Relaxed surfaces of NbSi2 (P6222)

Miller indices refer to the conventional cell with roughly a = 4.8 Å, c = 6.6 Å. A slab's termination, or an adsorbate's site, needn't be the most stable one. Unless it was free, the lattice is the bulk crystal's, which may come from another functional.

A (11-21) slab with F added as an adsorbate (FNb12Si24), relaxed in r2SCAN with the first 18 atoms held:
37
Lattice="8.1412 0 0 3.904 7.1441 0 0 0 22.4017" pbc="T T F"
Si 10.469 7.026 6.204
Si 4.979 2.26 6.348
Nb 3.699 4.624 6.33
Si 3.443 0.213 6.543
Si 1.873 2.84 6.622
Nb 8.746 5.139 6.644
Si 6.221 4.407 6.912
Si 4.749 6.837 6.881
Nb 7.564 2.093 7.05
Si 3.746 2.98 8.402
Nb 5.141 0.642 8.49
Si 10.418 5.446 8.528
Nb 1.927 1.126 8.724
Si 8.658 3.62 8.843
Si 7.304 5.85 8.759
Si 6.222 2.957 9.143
Si 7.616 0.475 9.238
Nb 4.78 5.256 9.171
Nb 2.309 3.781 10.709
Si 9.065 6.148 10.661
Si 3.645 1.416 10.76
Si 8.723 1.861 11.145
Si 5.786 6.743 11.068
Nb 7.292 4.323 11.178
Nb 6.188 1.265 11.389
Si 3.34 6.069 11.403
Si 4.788 3.603 11.52
Nb 7.671 6.967 12.856
Si 2.389 2.125 12.96
Si 9.121 4.609 12.98
Nb 0.52 0.284 13.267
Si 5.808 5.176 13.264
Si 7.37 2.578 13.354
Si 4.901 2.147 13.554
Si 10.092 6.889 13.7
Nb 3.378 4.388 13.827
F 3.227 4.282 15.701

A (0001) slab with F added as an adsorbate (FNb18Si36), relaxed in r2SCAN with the first 27 atoms held:
55
Lattice="0 8.3062 0 -7.1934 4.1531 0 0 0 25.7448" pbc="T T F"
Si -3.624 3.432 6.111
Si -5.967 4.874 6.111
Si -1.172 4.874 6.111
Si -6.022 7.585 6.111
Si -1.226 7.585 6.111
Si -3.57 9.027 6.111
Nb -1.199 2.077 6.184
Nb -3.597 6.23 6.184
Nb -5.994 10.383 6.184
Si -0.013 1.308 8.303
Si -2.384 2.845 8.303
Si -2.411 5.461 8.303
Si -4.782 6.998 8.303
Si -4.809 9.614 8.303
Si -7.18 11.152 8.303
Nb -4.796 4.153 8.362
Nb 0 4.153 8.362
Nb -2.398 8.306 8.362
Si -1.136 0.669 10.532
Nb -3.597 2.077 10.513
Si -1.262 3.484 10.532
Si -3.534 4.822 10.532
Nb -5.994 6.23 10.513
Nb -1.199 6.23 10.513
Si -3.66 7.637 10.532
Si -5.932 8.975 10.532
Si -6.057 11.79 10.532
Nb -1.195 2.076 12.732
Si -3.533 3.487 12.713
Si -6.06 4.82 12.713
Si -1.266 4.818 12.711
Nb -3.602 6.23 12.732
Si -5.929 7.638 12.713
Si -1.135 7.642 12.715
Si -3.661 8.969 12.715
Nb -5.994 10.383 12.733
Si -2.404 2.841 14.931
Nb -4.799 4.152 14.879
Si -2.395 5.457 14.928
Si -0.01 7.004 14.936
Nb -7.192 8.301 14.873
Nb -2.398 8.3 14.892
Si -4.788 9.6 14.937
Si -7.157 5.485 14.966
Si -4.835 6.967 14.967
Nb -1.202 6.221 17.031
Nb -3.593 10.377 17.035
Si -1.237 3.501 17.12
Si -3.554 4.794 17.123
Si -3.567 7.593 17.132
Si -1.231 9.015 17.131
Si -6.049 9.068 17.122
Si -5.944 11.676 17.124
Nb -5.999 6.232 17.357
F -5.996 6.228 19.249

A (0001) slab with F added as an adsorbate (FNb18Si36), relaxed in r2SCAN with the first 27 atoms held:
55
Lattice="0 8.3062 0 -7.1934 4.1531 0 0 0 25.7448" pbc="T T F"
Si -3.624 3.432 6.111
Si -5.967 4.874 6.111
Si -1.172 4.874 6.111
Si -6.022 7.585 6.111
Si -1.226 7.585 6.111
Si -3.57 9.027 6.111
Nb -1.199 2.077 6.184
Nb -3.597 6.23 6.184
Nb -5.994 10.383 6.184
Si -0.013 1.308 8.303
Si -2.384 2.845 8.303
Si -2.411 5.461 8.303
Si -4.782 6.998 8.303
Si -4.809 9.614 8.303
Si -7.18 11.152 8.303
Nb -4.796 4.153 8.362
Nb 0 4.153 8.362
Nb -2.398 8.306 8.362
Si -1.136 0.669 10.532
Nb -3.597 2.077 10.513
Si -1.262 3.484 10.532
Si -3.534 4.822 10.532
Nb -5.994 6.23 10.513
Nb -1.199 6.23 10.513
Si -3.66 7.637 10.532
Si -5.932 8.975 10.532
Si -6.057 11.79 10.532
Nb -1.187 2.075 12.735
Si -3.548 3.49 12.731
Si -6.031 4.824 12.738
Si -1.248 4.817 12.715
Nb -3.593 6.231 12.734
Si -5.925 7.628 12.736
Si -1.13 7.643 12.69
Si -3.664 8.975 12.702
Nb -5.993 10.38 12.722
Si -2.399 2.851 14.914
Si -2.37 5.467 14.89
Si -0.018 6.998 14.887
Nb -7.192 8.288 14.911
Nb -2.389 8.304 14.85
Si -4.804 9.595 14.907
Nb -4.786 4.135 14.98
Si -7.175 5.452 14.956
Si -4.778 6.992 14.997
Nb -1.215 6.236 17.003
Nb -3.573 10.348 16.985
Si -1.238 0.774 17.094
Nb -6.059 6.257 17.117
Si -3.464 7.701 17.133
Si -6.001 11.31 17.054
Si -1.204 3.392 17.171
Si -3.373 4.745 17.2
Si -5.944 8.863 17.196
F -4.441 5.211 18.503

A (10-11) slab with F added as an adsorbate (FNb18Si36), relaxed in r2SCAN with the first 28 atoms held:
55
Lattice="2.3978 7.7801 0 -9.5911 0 0 0 0 25.374" pbc="T T F"
Si -8.371 1.444 6.359
Si -3.576 1.444 6.359
Si -4.793 7.104 6.868
Si 0.002 7.104 6.868
Nb -5.94 1.669 7.383
Nb -1.144 1.669 7.383
Si -6.064 4.259 7.415
Si -1.269 4.259 7.415
Nb -7.195 6.525 7.932
Nb -2.399 6.525 7.932
Nb -8.421 3.492 8.49
Nb -3.625 3.492 8.49
Si -8.309 0.893 8.661
Si -3.513 0.893 8.661
Si -4.787 5.749 8.99
Si 0.009 5.749 8.99
Si -6.054 0.215 9.64
Si -1.259 0.215 9.64
Si -6.057 2.781 9.709
Si -1.262 2.781 9.709
Si -7.208 4.966 10.281
Si -2.412 4.966 10.281
Nb -5.988 7.218 10.844
Nb -1.192 7.218 10.844
Si -8.341 2.09 10.851
Si -3.545 2.09 10.851
Nb -4.806 4.273 11.437
Nb -0.011 4.273 11.437
Nb -5.987 1.336 12.031
Nb -1.188 1.341 12.037
Si -3.548 6.458 12.015
Si 1.248 6.456 12.002
Si -7.21 3.582 12.597
Si -2.41 3.583 12.601
Si -8.449 0.551 13.227
Si -3.647 0.555 13.22
Si -6.061 5.768 13.168
Si -1.264 5.765 13.16
Si -4.77 2.797 13.887
Si 0.01 2.78 13.942
Si -3.491 7.642 14.19
Si 1.272 7.611 14.16
Nb 1.145 5.039 14.387
Nb -3.637 5.065 14.384
Nb -7.174 1.992 14.929
Nb -2.4 1.975 14.973
Si -6.07 4.29 15.446
Si -1.298 4.298 15.452
Nb -5.955 6.897 15.471
Nb -1.174 6.901 15.471
Si -4.781 1.516 16.033
Si 0.062 1.54 16.183
Si -3.613 7.222 16.506
Si 1.186 7.278 16.476
F 0.218 2.249 17.632

A (10-11) slab with F added as an adsorbate (FNb18Si36), relaxed in r2SCAN with the first 28 atoms held:
55
Lattice="2.3978 7.7801 0 -9.5911 0 0 0 0 25.374" pbc="T T F"
Si -8.371 1.444 6.359
Si -3.576 1.444 6.359
Si -4.793 7.104 6.868
Si 0.002 7.104 6.868
Nb -5.94 1.669 7.383
Nb -1.144 1.669 7.383
Si -6.064 4.259 7.415
Si -1.269 4.259 7.415
Nb -7.195 6.525 7.932
Nb -2.399 6.525 7.932
Nb -8.421 3.492 8.49
Nb -3.625 3.492 8.49
Si -8.309 0.893 8.661
Si -3.513 0.893 8.661
Si -4.787 5.749 8.99
Si 0.009 5.749 8.99
Si -6.054 0.215 9.64
Si -1.259 0.215 9.64
Si -6.057 2.781 9.709
Si -1.262 2.781 9.709
Si -7.208 4.966 10.281
Si -2.412 4.966 10.281
Nb -5.988 7.218 10.844
Nb -1.192 7.218 10.844
Si -8.341 2.09 10.851
Si -3.545 2.09 10.851
Nb -4.806 4.273 11.437
Nb -0.011 4.273 11.437
Nb -5.994 1.324 12.026
Nb -1.19 1.33 12.027
Si -3.541 6.45 12.032
Si 1.256 6.458 12.026
Si -7.21 3.57 12.596
Si -2.41 3.578 12.597
Si -8.46 0.552 13.238
Si -3.655 0.555 13.221
Si -6.054 5.763 13.162
Si -1.252 5.774 13.161
Si -4.79 2.797 13.871
Si -0.005 2.806 13.932
Si -3.509 7.649 14.203
Si 1.277 7.651 14.219
Nb -3.603 5.051 14.417
Nb 1.171 5.058 14.383
Nb -7.203 2.005 14.945
Nb -2.418 2.002 14.908
Si -6.056 4.257 15.447
Nb -5.943 6.855 15.48
Nb -1.143 6.905 15.458
Si -1.259 4.267 15.643
Si -0.036 1.345 15.992
Si -4.807 1.471 16.007
Si 1.22 6.975 16.506
Si -3.577 7.111 16.501
F -0.948 4.081 17.236
